Relaxed structures from a DFT study of these cases:
- tetrakis(dimethylamido)molybdenum adsorbed on a full inhibitor layer of (dimethylamino)trimethylsilane (bound by SiMe3(NMe2) + H* → SiC3H9* + C2H7N; 2.8 per nm²) on amorphous SiO2 with 4.1 OH per nm²
- the reaction O-H* + Mo(NMe2)4 → O-Mo(NMe2)3* + HNMe2 (Mo(NMe2)4 = tetrakis(dimethylamido)molybdenum) at a full inhibitor layer of (dimethylamino)trimethylsilane (bound by SiMe3(NMe2) + H* → SiC3H9* + C2H7N; 2.8 per nm²) on amorphous SiO2 with 4.1 OH per nm²
- the reaction O-[C3H9Si]* + Mo(NMe2)4 → O-Mo(NMe2)3* + [C3H9Si]NMe2 (Mo(NMe2)4 = tetrakis(dimethylamido)molybdenum) at a full inhibitor layer of (dimethylamino)trimethylsilane (bound by SiMe3(NMe2) + H* → SiC3H9* + C2H7N; 2.8 per nm²) on amorphous SiO2 with 4.1 OH per nm²
- tetrakis(dimethylamido)molybdenum adsorbed on a full inhibitor layer of (dimethylamino)trimethylsilane (bound by SiMe3(NMe2) + H* → SiC3H9* + C2H7N; 2.8 per nm²), less one molecule per cell, on amorphous SiO2 with 4.1 OH per nm²
- the reaction O-H* + Mo(NMe2)4 → O-Mo(NMe2)3* + HNMe2 (Mo(NMe2)4 = tetrakis(dimethylamido)molybdenum) at a full inhibitor layer of (dimethylamino)trimethylsilane (bound by SiMe3(NMe2) + H* → SiC3H9* + C2H7N; 2.8 per nm²), less one molecule per cell, on amorphous SiO2 with 4.1 OH per nm²
- the reaction O-[C3H9Si]* + Mo(NMe2)4 → O-Mo(NMe2)3* + [C3H9Si]NMe2 (Mo(NMe2)4 = tetrakis(dimethylamido)molybdenum) at a full inhibitor layer of (dimethylamino)trimethylsilane (bound by SiMe3(NMe2) + H* → SiC3H9* + C2H7N; 2.8 per nm²), less one molecule per cell, on amorphous SiO2 with 4.1 OH per nm²

They can include metastable forms and reference structures, such as a clean host or a free molecule. Learned potentials proposed many of the starting structures, and made any amorphous part.

A slab (C17H60MoN4O60Si32), relaxed in r2SCAN+rVV10 with the first 34 atoms held:
174
Lattice="12.0481 0 0 -0.1842 12.0409 0 0 0 30" pbc="T T F"
H 6.495 8.504 6
H 1.397 2.37 6.221
H 5.891 4.253 6.189
H 11.44 11.547 6.236
O 0.269 11.591 6.618
O 0.771 2.226 6.933
O 8.161 3.645 7.092
H 10.633 4.226 7.212
Si 6.606 3.958 7.436
Si 6.571 8.685 7.449
Si 0.771 0.764 7.654
O 7.192 10.182 7.744
H 2.94 4.14 7.884
Si 9.444 3.98 8.027
O 5.941 2.668 8.148
O 7.549 7.546 8.092
O 5.076 8.57 8.086
O 2.237 0.405 8.21
O 6.488 5.182 8.481
O 9.145 0.083 8.704
O 11.695 0.874 8.784
O 9.067 5.368 8.81
O 3.884 10.753 8.875
O 9.703 2.679 8.951
Si 7.654 6.183 8.968
Si 7.948 10.878 9.001
Si 3.326 0.06 9.346
Si 10.2 1.178 9.301
Si 4.285 9.267 9.312
O 8.806 9.659 9.647
O 2.968 8.441 9.835
O 6.863 11.426 10.101
O 5.329 9.28 10.562
O 2.308 11.819 10.685
Si 3.013 4.303 9.326
O 3.044 5.899 9.447
O 4.471 1.161 9.661
Si 5.355 2.516 9.656
O 4.372 3.74 9.99
O 1.795 3.62 10.149
O 7.292 6.454 10.516
Si 2.862 7.018 10.566
O 6.54 2.642 10.759
O 10.332 1.1 10.908
Si 9.208 9.481 11.214
O 1.415 6.772 11.254
O 11.735 3.274 11.548
O 10.687 10.019 11.502
O 4.14 7.036 11.582
O 9.037 3.188 11.75
Si 1.303 3.325 11.667
O 9.007 7.964 11.709
Si 7.11 11.479 11.719
Si 10.448 2.376 11.915
Si 7.673 7.076 11.946
Si 4.973 8.403 11.919
Si 7.596 2.466 11.968
Si 1.994 0.296 12.127
O 7.895 0.883 12.068
O 8.197 10.37 12.093
O 1.973 1.931 12.199
O 0.305 11.843 12.361
O 6.41 7.957 12.533
O 1.705 4.581 12.645
Si 1.176 6.128 12.729
Si 11.383 10.648 12.82
O 5.907 11.226 12.779
O 3.992 9.254 12.877
O 7.99 5.944 13.043
O 11.712 6.148 13.31
O 2.732 11.613 13.254
O 10.693 1.884 13.424
O 7.057 2.876 13.442
O 0.197 9.408 13.404
O 1.937 7.214 13.685
O 10.312 11.325 13.85
Si 3.349 10.281 13.955
Si 1.129 8.48 14.354
Si 5.917 11.33 14.425
Si 10.205 0.77 14.491
Si 8.358 6.119 14.621
O 9.707 7.014 14.735
O 6.072 0.856 14.813
O 8.652 1.138 14.803
Si 7.253 1.949 14.777
Si 11.243 6.533 14.846
H 1.876 1.497 14.91
H 4.248 3.51 14.851
H 6.616 7.477 14.857
O 2.273 9.49 14.882
H 5.126 5.04 14.996
O 4.512 10.74 14.956
O 7.114 10.537 15.134
H 1.094 3.02 15.368
O 8.762 4.742 15.356
O 7.113 6.835 15.376
O 0.11 7.773 15.397
C 4.597 4.268 15.559
H 8.089 4.121 15.71
C 1.525 2.093 15.756
O 11.449 5.277 15.842
O 10.989 0.896 15.869
H 10.655 4.723 15.899
H 3.712 4.728 16.008
O 7.059 2.903 16.071
H 9.963 10.265 16.111
H 2.404 2.359 16.346
H 9.358 8.637 16.401
H 1.033 10.923 16.466
C 9.304 9.668 16.744
Si 7.581 10.335 16.737
Si 0.292 1.161 16.789
H 1.896 6.374 16.842
Si 5.693 3.526 16.863
H 4.599 1.31 17.105
H 6.344 8.209 17.154
H 8.563 0.586 17.326
C 0.775 11.551 17.321
H 6.917 5.575 17.528
H 5.338 9.626 17.498
H 6.815 0.449 17.553
C 6.349 9.215 17.573
C 7.578 11.961 17.649
H 9.75 6.388 17.714
C 4.832 2.146 17.769
C 2.207 6.845 17.786
H 3.302 6.957 17.757
H 1.763 7.842 17.832
H 9.695 9.714 17.764
H 1.971 4.204 17.92
H 0.052 11.002 17.931
H 1.686 11.678 17.914
H 11.594 3.196 17.99
C 6.389 4.774 18.049
H 3.891 2.513 18.186
C 11.797 2.157 18.261
H 10.588 7.803 18.377
H 5.432 1.773 18.601
H 5.598 5.237 18.643
C 9.98 6.938 18.64
H 6.593 9.13 18.636
H 10.889 1.735 18.699
H 7.087 4.294 18.739
H 7.725 11.751 18.713
C 2.312 4.704 18.84
H 3.412 4.704 18.826
H 9.762 4.33 18.919
N 1.801 6.057 18.938
H 0.518 2.167 19.037
H 9.022 7.302 19.047
N 10.686 6.113 19.6
H 1.986 4.111 19.697
C 9.99 4.868 19.852
H 1.662 10.178 19.937
H 2.559 8.66 20.122
Mo 0.425 6.58 20.202
H 9.03 5.054 20.359
H 11.257 10.175 20.435
H 10.591 4.214 20.486
N 0.497 8.502 20.472
C 1.739 9.255 20.528
H 10.526 8.664 21.012
C 11.439 9.263 21.025
H 2.893 5.68 21.58
H 1.996 9.546 21.558
N 0.818 5.694 21.881
H 11.631 9.582 22.06
C 2.171 5.504 22.379
H 10.882 5.701 22.558
H 2.311 4.478 22.748
C 11.886 5.507 22.938
H 2.404 6.183 23.213
H 11.913 4.477 23.32
H 0.021 6.176 23.792

A slab (C17H60MoN4O60Si32), relaxed in r2SCAN+rVV10 with the first 34 atoms held:
174
Lattice="12.0481 0 0 -0.1842 12.0409 0 0 0 30" pbc="T T F"
H 6.495 8.504 6
H 1.397 2.37 6.221
H 5.891 4.253 6.189
H 11.44 11.547 6.236
O 0.269 11.591 6.618
O 0.771 2.226 6.933
O 8.161 3.645 7.092
H 10.633 4.226 7.212
Si 6.606 3.958 7.436
Si 6.571 8.685 7.449
Si 0.771 0.764 7.654
O 7.192 10.182 7.744
H 2.94 4.14 7.884
Si 9.444 3.98 8.027
O 5.941 2.668 8.148
O 7.549 7.546 8.092
O 5.076 8.57 8.086
O 2.237 0.405 8.21
O 6.488 5.182 8.481
O 9.145 0.083 8.704
O 11.695 0.874 8.784
O 9.067 5.368 8.81
O 3.884 10.753 8.875
O 9.703 2.679 8.951
Si 7.654 6.183 8.968
Si 7.948 10.878 9.001
Si 3.326 0.06 9.346
Si 10.2 1.178 9.301
Si 4.285 9.267 9.312
O 8.806 9.659 9.647
O 2.968 8.441 9.835
O 6.863 11.426 10.101
O 5.329 9.28 10.562
O 2.308 11.819 10.685
Si 3.016 4.303 9.328
O 3.043 5.9 9.45
O 4.471 1.161 9.661
Si 5.357 2.515 9.658
O 4.377 3.741 9.99
O 1.801 3.621 10.156
O 7.286 6.459 10.512
Si 2.861 7.019 10.568
O 6.538 2.633 10.768
O 10.337 1.101 10.907
Si 9.22 9.474 11.205
O 1.414 6.774 11.256
O 11.734 3.282 11.544
O 10.704 10.012 11.47
O 4.14 7.035 11.583
Si 1.301 3.33 11.672
O 9.012 7.958 11.703
Si 7.119 11.464 11.722
O 9.035 3.183 11.752
Si 10.451 2.378 11.912
Si 7.671 7.08 11.94
Si 4.971 8.405 11.919
Si 7.598 2.453 11.973
Si 2.006 0.301 12.133
O 7.901 0.87 12.071
O 8.214 10.361 12.088
O 1.965 1.936 12.212
O 0.326 11.825 12.369
O 6.411 7.964 12.53
O 1.699 4.587 12.652
Si 1.171 6.136 12.734
Si 11.387 10.634 12.798
O 5.938 11.191 12.803
O 3.981 9.252 12.871
O 7.981 5.942 13.032
O 11.708 6.152 13.319
O 2.769 11.639 13.251
O 10.704 1.885 13.419
O 0.17 9.38 13.39
O 7.072 2.847 13.456
O 1.932 7.226 13.686
O 10.295 11.313 13.8
Si 3.354 10.29 13.949
Si 1.12 8.491 14.357
Si 10.234 0.747 14.468
Si 5.95 11.285 14.452
Si 8.335 6.135 14.611
H 4.401 3.222 14.67
O 9.687 7.027 14.718
O 6.116 0.811 14.838
O 8.692 1.127 14.822
Si 7.282 1.919 14.788
H 5.112 4.837 14.777
Si 11.224 6.55 14.847
H 6.588 7.499 14.835
O 2.245 9.531 14.864
O 4.53 10.706 14.956
O 7.13 10.484 15.18
C 4.607 4.055 15.349
O 7.08 6.849 15.348
O 8.722 4.762 15.36
O 0.111 7.773 15.403
H 0.978 3.129 15.645
H 3.557 7.124 15.63
H 9.65 9.126 15.646
H 8.047 4.136 15.701
H 3.646 4.447 15.682
O 11.092 0.8 15.807
H 10.586 4.779 15.933
O 11.396 5.305 15.858
H 1.975 1.737 16.106
O 7.079 2.872 16.084
C 1.232 2.454 16.467
H 1.839 5.758 16.499
C 9.54 9.75 16.531
H 10.25 10.574 16.454
C 3.946 7.341 16.634
H 4.33 8.362 16.637
Si 7.785 10.315 16.721
Si 5.644 3.465 16.776
H 4.783 6.654 16.807
H 4.514 1.278 17.043
H 9.896 3.24 17.042
Si 11.762 1.589 17.098
H 1.697 3.059 17.249
H 8.544 0.656 17.289
H 6.778 8.096 17.277
H 2.782 10.219 17.269
H 9.827 9.145 17.395
H 6.732 5.592 17.487
C 2.212 5.926 17.518
N 2.891 7.206 17.627
H 4.294 11.073 17.596
H 6.858 0.286 17.667
C 4.781 2.107 17.7
C 6.831 9.083 17.733
C 7.689 11.924 17.662
C 10.515 2.779 17.814
H 2.875 5.081 17.766
H 0.506 11.505 17.927
C 6.212 4.765 17.973
H 0.217 8.305 18.029
H 5.818 9.412 17.977
C 3.336 10.761 18.037
H 3.855 2.497 18.132
H 1.349 5.893 18.188
H 2.789 11.68 18.294
C 0.094 0.272 18.356
H 11.01 3.58 18.369
H 5.386 1.718 18.522
H 9.836 2.265 18.497
H 5.364 5.183 18.522
H 6.89 4.313 18.702
H 7.374 8.98 18.679
H 7.957 11.717 18.703
H 11.027 11.877 18.729
C -0.103 8.391 19.07
H 0.64 0.672 19.214
H 11.135 7.664 19.234
H 11.52 9.395 19.221
N 3.551 9.914 19.195
Mo 2.851 8.112 19.346
N 1.011 8.135 19.968
H 5.138 11.05 19.998
H 5.735 8.21 20.195
C 4.147 10.664 20.287
H 5.99 6.475 20.457
N 3.976 7.147 20.602
H 3.534 11.532 20.571
C 5.405 7.35 20.776
H 4.055 5.057 20.981
H 2.454 5.813 21.151
H 4.274 10.026 21.163
C 3.524 5.962 21.311
C 0.625 8.289 21.358
H 11.893 7.564 21.632
H 0.222 9.293 21.564
H 5.645 7.532 21.834
H 1.485 8.124 22.008
H 3.698 6.059 22.393

A slab (C9H36O60Si32), relaxed in r2SCAN+rVV10 with the first 34 atoms held:
137
Lattice="12.0481 0 0 -0.1842 12.0409 0 0 0 27.5" pbc="T T F"
H 6.495 8.504 6
H 1.397 2.37 6.221
H 5.891 4.253 6.189
H 11.44 11.547 6.235
O 0.269 11.591 6.618
O 0.771 2.226 6.933
O 8.161 3.645 7.092
H 10.633 4.226 7.212
Si 6.606 3.958 7.436
Si 6.571 8.685 7.449
Si 0.771 0.764 7.654
O 7.192 10.182 7.743
H 2.94 4.14 7.884
Si 9.444 3.98 8.027
O 5.941 2.668 8.148
O 7.549 7.546 8.092
O 5.076 8.57 8.086
O 2.237 0.405 8.21
O 6.488 5.182 8.481
O 9.145 0.083 8.704
O 11.695 0.874 8.784
O 9.067 5.368 8.81
O 3.884 10.753 8.875
O 9.703 2.679 8.951
Si 7.654 6.183 8.968
Si 7.948 10.878 9
Si 3.326 0.06 9.347
Si 10.2 1.178 9.301
Si 4.285 9.267 9.312
O 8.806 9.659 9.647
O 2.968 8.441 9.835
O 6.863 11.426 10.101
O 5.329 9.28 10.562
O 2.308 11.819 10.685
Si 3.015 4.301 9.327
O 3.045 5.897 9.447
O 4.471 1.16 9.661
Si 5.356 2.515 9.656
O 4.375 3.74 9.993
O 1.8 3.613 10.15
O 7.286 6.455 10.513
Si 2.861 7.017 10.564
O 6.543 2.635 10.757
O 10.329 1.093 10.908
O 1.411 6.77 11.245
Si 9.206 9.482 11.216
O 11.735 3.263 11.542
O 10.679 10.026 11.524
O 4.138 7.034 11.581
O 9.04 3.184 11.743
Si 1.301 3.32 11.667
O 9.004 7.962 11.705
Si 7.108 11.476 11.718
Si 10.447 2.369 11.915
Si 7.669 7.076 11.941
Si 4.971 8.402 11.917
Si 7.599 2.462 11.965
Si 1.99 0.294 12.13
O 7.893 0.878 12.079
O 8.193 10.367 12.096
O 1.972 1.93 12.211
O 0.298 11.847 12.361
O 6.408 7.957 12.531
O 1.694 4.58 12.642
Si 1.164 6.128 12.72
Si 11.379 10.655 12.841
O 5.901 11.214 12.769
O 3.992 9.252 12.877
O 7.98 5.939 13.034
O 11.699 6.157 13.297
O 2.723 11.606 13.255
O 10.687 1.885 13.426
O 7.069 2.88 13.438
O 0.197 9.414 13.414
O 1.93 7.209 13.676
O 10.327 11.336 13.892
Si 3.345 10.275 13.955
Si 1.129 8.475 14.353
Si 5.916 11.321 14.414
Si 10.219 0.789 14.519
H 4.231 3.388 14.579
Si 8.336 6.136 14.613
H 5.089 4.928 14.697
O 9.689 7.027 14.713
O 6.087 0.847 14.789
O 8.665 1.162 14.84
Si 7.255 1.953 14.773
Si 11.225 6.543 14.831
H 6.598 7.501 14.803
O 2.282 9.47 14.882
O 4.507 10.746 14.952
O 7.104 10.517 15.13
C 4.535 4.18 15.269
O 7.088 6.871 15.343
O 8.714 4.767 15.375
O 0.11 7.764 15.394
H 3.623 4.656 15.643
H 8.029 4.156 15.719
O 11.399 5.291 15.832
H 1.93 0.096 15.906
O 11.024 0.955 15.878
H 10.605 4.737 15.872
O 6.995 2.913 16.055
H 9.242 8.622 16.279
H 9.925 10.238 16.408
H 1.187 3.074 16.496
Si 5.535 3.509 16.686
H 0.855 10.831 16.696
C 9.181 9.558 16.83
Si 7.479 10.283 16.753
C 1.215 11.854 16.819
H 4.432 1.293 16.863
H 6.172 8.185 17.088
Si 0.008 0.992 17.168
H 8.384 0.568 17.323
C 0.65 2.721 17.38
H 6.583 5.629 17.421
H 5.193 9.624 17.416
C 4.607 2.138 17.532
C 6.188 9.184 17.523
H 6.646 0.356 17.566
H 11.901 3.437 17.58
H 1.947 11.85 17.631
C 7.434 11.911 17.661
H 3.631 2.52 17.843
C 6.038 4.816 17.902
H 9.458 9.357 17.869
H 1.337 2.754 18.23
H 5.121 1.778 18.425
H 5.154 5.248 18.378
H 6.391 9.078 18.592
H 10.507 11.517 18.58
C 11.113 0.477 18.686
H 6.666 4.393 18.689
H 7.602 11.724 18.726
H 10.293 1.166 18.9
H 11.776 0.47 19.556

A slab (C17H60MoN4O60Si32), relaxed in r2SCAN+rVV10 with the first 34 atoms held:
174
Lattice="12.0481 0 0 -0.1842 12.0409 0 0 0 30" pbc="T T F"
H 6.495 8.504 6
H 1.397 2.37 6.221
H 5.891 4.253 6.189
H 11.44 11.547 6.236
O 0.269 11.591 6.618
O 0.771 2.226 6.933
O 8.161 3.645 7.092
H 10.633 4.226 7.212
Si 6.606 3.958 7.436
Si 6.571 8.685 7.449
Si 0.771 0.764 7.654
O 7.192 10.182 7.744
H 2.94 4.14 7.884
Si 9.444 3.98 8.027
O 5.941 2.668 8.148
O 7.549 7.546 8.092
O 5.076 8.57 8.086
O 2.237 0.405 8.21
O 6.488 5.182 8.481
O 9.145 0.083 8.704
O 11.695 0.874 8.784
O 9.067 5.368 8.81
O 3.884 10.753 8.875
O 9.703 2.679 8.951
Si 7.654 6.183 8.968
Si 7.948 10.878 9.001
Si 3.326 0.06 9.346
Si 10.2 1.178 9.301
Si 4.285 9.267 9.312
O 8.806 9.659 9.647
O 2.968 8.441 9.835
O 6.863 11.426 10.101
O 5.329 9.28 10.562
O 2.308 11.819 10.685
Si 3.006 4.312 9.33
O 3 5.906 9.476
O 4.468 1.167 9.664
Si 5.353 2.523 9.657
O 4.374 3.753 9.984
O 1.796 3.616 10.154
O 7.316 6.458 10.522
Si 2.828 7.029 10.597
O 6.541 2.651 10.761
O 10.337 1.102 10.908
Si 9.229 9.496 11.206
O 1.389 6.773 11.315
O 10.703 10.068 11.454
O 11.758 3.268 11.574
O 4.126 7.041 11.593
O 9.054 3.187 11.737
Si 1.326 3.339 11.681
O 9.032 7.982 11.712
Si 7.124 11.475 11.713
Si 10.463 2.373 11.922
Si 4.978 8.401 11.915
Si 7.61 2.473 11.96
Si 7.699 7.088 11.95
Si 2.018 0.327 12.125
O 7.886 0.886 12.074
O 8.229 10.387 12.092
O 2.025 1.959 12.215
O 0.312 11.923 12.351
O 6.42 7.961 12.523
O 1.736 4.587 12.662
Si 1.174 6.122 12.808
Si 11.416 10.69 12.767
O 5.926 11.175 12.76
O 4.001 9.264 12.866
O 8.029 5.974 13.06
O 0.304 9.464 13.249
O 2.768 11.648 13.242
O 10.691 1.875 13.431
O 7.102 2.887 13.443
O 11.776 6.049 13.54
O 1.94 7.255 13.705
O 10.345 11.31 13.838
Si 3.373 10.305 13.934
Si 1.14 8.56 14.298
H 4.291 2.937 14.401
Si 5.951 11.295 14.399
Si 10.226 0.749 14.493
H 4.874 4.593 14.605
Si 8.363 6.15 14.649
O 6.112 0.825 14.739
O 8.678 1.129 14.833
Si 7.279 1.932 14.757
O 9.737 6.987 14.816
H 6.665 7.579 14.796
O 2.292 9.537 14.858
O 4.541 10.735 14.946
Si 11.301 6.6 15.044
C 4.397 3.754 15.12
O 7.138 10.506 15.134
O 0.057 8.015 15.348
H 1.369 2.705 15.374
H 3.392 4.066 15.408
O 8.635 4.772 15.426
O 7.115 6.933 15.351
H 2.101 0.042 15.703
H 7.912 4.189 15.72
O 11.013 0.837 15.874
H 2.07 6.034 15.962
O 6.944 2.843 16.062
H 0.176 3.585 16.321
O 11.586 5.67 16.285
H 2.929 7.546 16.348
H 9.931 10.041 16.308
C 0.93 2.798 16.374
H 9.174 8.46 16.457
H 0.898 10.894 16.514
Si 5.382 3.22 16.601
C 1.348 11.882 16.612
C 2.677 6.538 16.71
H 4.492 0.897 16.814
H 3.628 6.002 16.807
Si 7.518 10.285 16.754
Si 0.245 1.149 16.87
C 9.175 9.472 16.855
H 1.722 3.139 17.044
H 6.045 8.302 17.073
H 8.684 0.459 17.344
H 9.719 5.806 17.276
H 5.99 5.494 17.405
H 2.06 11.839 17.439
H 6.927 0.498 17.51
C 4.597 1.768 17.462
C 6.165 9.276 17.549
H 5.208 9.802 17.502
H 10.289 3.643 17.64
H 0.916 8.91 17.638
C 7.628 11.919 17.648
H 3.595 2.064 17.786
C 5.621 4.568 17.853
H 9.485 9.429 17.902
H 8.572 3.857 17.999
N 1.969 6.596 17.974
C 9.585 4.126 18.315
H 4.671 4.785 18.345
N 9.806 5.578 18.265
Mo 0.101 6.167 18.264
H 11.625 9.874 18.264
H 5.152 1.477 18.357
C 0.325 9.118 18.526
C 11.639 1.031 18.613
H 6.319 4.245 18.629
H 7.757 6.049 18.583
H 6.4 9.104 18.604
H 11.015 0.137 18.704
H 3.211 8.138 18.718
H 7.718 11.716 18.721
H 11.035 1.89 18.905
H 2.333 4.314 18.922
H 8.903 7.367 18.884
C 8.746 6.295 18.98
C 2.834 7.147 19.009
N 11.731 7.903 19.019
H 3.717 6.517 19.179
H 0.408 0.931 19.331
H 9.743 3.762 19.329
H 0.977 9.554 19.296
H 1.424 2.98 19.659
C 1.655 4.051 19.731
N 0.445 4.864 19.668
H 2.286 7.237 19.947
H 8.763 6.029 20.039
H 10.21 8.94 20.068
C 11.004 8.196 20.236
H 10.558 7.297 20.65
H 2.173 4.21 20.688
C 11.679 4.612 20.84
H 10.746 5.168 20.786
H 11.445 3.543 20.95
H 11.683 8.623 20.988
H 0.164 4.919 21.751

A slab (C15H53MoN3O60Si32), relaxed in r2SCAN+rVV10 with the first 34 atoms held:
164
Lattice="12.0481 0 0 -0.1842 12.0409 0 0 0 30" pbc="T T F"
H 6.495 8.504 6
H 1.397 2.37 6.221
H 5.891 4.253 6.189
H 11.44 11.547 6.235
O 0.269 11.591 6.618
O 0.771 2.226 6.933
O 8.161 3.645 7.092
H 10.633 4.226 7.212
Si 6.606 3.958 7.436
Si 6.571 8.685 7.449
Si 0.771 0.764 7.654
O 7.192 10.182 7.744
H 2.94 4.14 7.884
Si 9.444 3.98 8.027
O 5.941 2.668 8.148
O 7.549 7.546 8.092
O 5.076 8.57 8.086
O 2.237 0.405 8.21
O 6.488 5.182 8.481
O 9.145 0.083 8.704
O 11.695 0.874 8.784
O 9.067 5.368 8.81
O 3.884 10.753 8.875
O 9.703 2.679 8.951
Si 7.654 6.183 8.968
Si 7.948 10.878 9.001
Si 3.326 0.06 9.346
Si 10.2 1.178 9.301
Si 4.285 9.267 9.312
O 8.806 9.659 9.647
O 2.968 8.441 9.835
O 6.863 11.426 10.101
O 5.329 9.28 10.562
O 2.308 11.819 10.685
Si 3.006 4.308 9.332
O 2.99 5.901 9.491
O 4.468 1.167 9.665
Si 5.358 2.522 9.661
O 4.376 3.753 9.984
O 1.797 3.605 10.154
O 7.308 6.463 10.518
Si 2.833 7.033 10.604
O 6.54 2.647 10.775
O 10.352 1.106 10.905
Si 9.232 9.483 11.198
O 1.403 6.789 11.345
O 10.72 10.033 11.414
O 11.752 3.289 11.583
O 4.13 7.047 11.598
Si 1.321 3.338 11.681
O 9.035 7.971 11.706
Si 7.133 11.472 11.716
O 9.056 3.181 11.759
Si 10.469 2.371 11.925
Si 7.697 7.085 11.948
Si 4.984 8.406 11.921
Si 7.613 2.461 11.974
Si 2.024 0.32 12.128
O 7.915 0.877 12.056
O 8.231 10.373 12.085
O 1.999 1.95 12.217
O 0.337 11.864 12.366
O 6.424 7.96 12.528
O 1.756 4.582 12.659
Si 11.425 10.632 12.738
Si 1.208 6.117 12.829
O 5.948 11.203 12.79
O 4.008 9.271 12.875
O 8.03 5.961 13.041
O 0.283 9.385 13.234
O 2.802 11.672 13.24
O 10.727 1.832 13.414
O 7.105 2.843 13.466
O 11.81 6.042 13.564
O 1.974 7.241 13.744
O 10.324 11.243 13.774
Si 3.389 10.327 13.937
Si 1.162 8.554 14.304
Si 10.264 0.679 14.448
Si 5.974 11.299 14.435
Si 8.427 6.07 14.622
O 6.153 0.818 14.832
O 8.728 1.076 14.811
Si 7.339 1.908 14.789
H 4.305 3.146 14.835
O 9.745 7.008 14.76
O 2.271 9.585 14.848
H 5.042 4.753 14.918
H 6.654 7.378 14.912
H 1.25 2.697 14.986
Si 11.288 6.623 15.029
O 4.554 10.736 14.959
O 7.153 10.481 15.149
O 8.852 4.665 15.261
O 7.161 6.731 15.413
O 0.1 7.997 15.384
C 4.578 3.961 15.512
H 8.207 4.097 15.718
O 11.13 0.68 15.784
H -0.016 3.596 15.843
H 2.372 0.306 15.887
H 3.652 4.358 15.933
H 2.957 6.749 15.866
C 0.814 2.902 15.97
O 7.143 2.836 16.103
H 9.906 9.706 16.159
O 11.553 5.71 16.313
H 1.581 3.402 16.566
H 9.017 8.26 16.642
Si 0.281 1.304 16.736
H 3.62 8.188 16.672
C 1.738 0.147 16.762
Si 5.72 3.356 16.85
C 3.408 7.116 16.787
C 9.153 9.319 16.849
Si 7.57 10.264 16.761
H 1.257 11.141 16.771
H 4.372 6.607 16.921
H 4.767 1.081 17.127
H 6.038 8.358 17.181
H 8.887 0.38 17.299
H 7.142 0.525 17.514
H 6.624 5.568 17.521
H 1.162 9.122 17.459
H 5.245 9.898 17.547
H 2.357 0.325 17.646
C 6.188 9.349 17.61
C 7.807 11.895 17.631
C 4.935 1.944 17.774
Mo 0.669 6.332 17.789
N 2.53 6.868 17.911
H 9.547 9.413 17.864
H 11.673 9.855 17.926
C 6.259 4.677 18.036
H 3.96 2.265 18.152
C 0.44 9.208 18.269
C 11.543 1.411 18.422
H 2.733 4.367 18.422
H 10.786 2.198 18.461
H 11.046 0.46 18.633
H 5.532 1.628 18.632
H 7.057 4.298 18.68
H 5.426 4.973 18.681
N -0.047 7.892 18.667
H 6.428 9.216 18.669
H 7.916 11.691 18.701
H 1.765 3.007 19.018
N 0.809 4.908 19.086
H 0.933 9.709 19.114
H 0.215 1.586 19.222
C 1.999 4.067 19.17
C 3.147 7.272 19.166
H 3.375 8.347 19.159
H 4.097 6.746 19.332
H 10.381 8.713 19.732
C 11.197 7.99 19.866
H 10.966 5.024 19.984
H 2.481 7.064 20.003
H 10.757 7.029 20.118
H 2.464 4.161 20.162
C 11.959 4.631 20.194
H 11.86 3.552 20.355
H 11.797 8.339 20.721
H 0.278 5.074 21.132
